Relaxed crystal structures

YZr3N (Pmn21), relaxed in r2SCAN:
{"group": "Pmn2_1", "cell": {"a": 6.621, "b": 6.008, "c": 5.256}, "sites": [["Y", "2a", 0, 0.1578, 0], ["Zr", "2a", 0, 0.8138, 0.5093], ["Zr", "4b", 0.2527, 0.3685, 0.5127], ["N", "2a", 0, 0.5059, 0.7541]]}

YHf3N (Pmn21), relaxed in r2SCAN:
{"group": "Pmn2_1", "cell": {"a": 6.544, "b": 5.931, "c": 5.182}, "sites": [["Y", "2a", 0, 0.1559, 0], ["Hf", "2a", 0, 0.8122, 0.5045], ["Hf", "4b", 0.2531, 0.3668, 0.5101], ["N", "2a", 0, 0.5063, 0.7512]]}

ScTi3N (Pmn21), relaxed in r2SCAN:
{"group": "Pmn2_1", "cell": {"a": 6.024, "b": 5.431, "c": 4.821}, "sites": [["Sc", "2a", 0, 0.1572, 0], ["Ti", "2a", 0, 0.8175, 0.5056], ["Ti", "4b", 0.2519, 0.3656, 0.5111], ["N", "2a", 0, 0.506, 0.7537]]}

ScZr3N (Pmn21), relaxed in r2SCAN:
{"group": "Pmn2_1", "cell": {"a": 6.542, "b": 5.708, "c": 5.211}, "sites": [["Sc", "2a", 0, 0.1785, 0], ["Zr", "2a", 0, 0.8288, 0.5046], ["Zr", "4b", 0.2484, 0.3525, 0.5121], ["N", "2a", 0, 0.5083, 0.7569]]}

MgZr3N (Pmn21), relaxed in r2SCAN:
{"group": "Pmn2_1", "cell": {"a": 6.421, "b": 5.612, "c": 5.225}, "sites": [["Mg", "2a", 0, 0.173, 0], ["Zr", "2a", 0, 0.8485, 0.4938], ["Zr", "4b", 0.2459, 0.3529, 0.5158], ["N", "2a", 0, 0.5291, 0.7509]]}

ThZr3N (Pmn21), relaxed in r2SCAN:
{"group": "Pmn2_1", "cell": {"a": 6.593, "b": 6.161, "c": 5.292}, "sites": [["Th", "2a", 0, 0.1424, 0], ["Zr", "2a", 0, 0.8029, 0.5201], ["Zr", "4b", 0.2554, 0.3733, 0.5058], ["N", "2a", 0, 0.4923, 0.7563]]}

ThZr3N (P21), no spin, relaxed in r2SCAN:
{"group": "P2_1", "cell": {"a": 6.251, "b": 5.254, "c": 6.586, "beta": 98.07}, "sites": [["Th", "2a", 0.1367, 0, 0.6973], ["Zr", "2a", 0.81, 0.5277, 0.7997], ["Zr", "2a", 0.3719, 0.5268, -0.003], ["Zr", "2a", 0.382, 0.4951, 0.4902], ["N", "2a", 0.497, 0.7591, 0.7525]]}
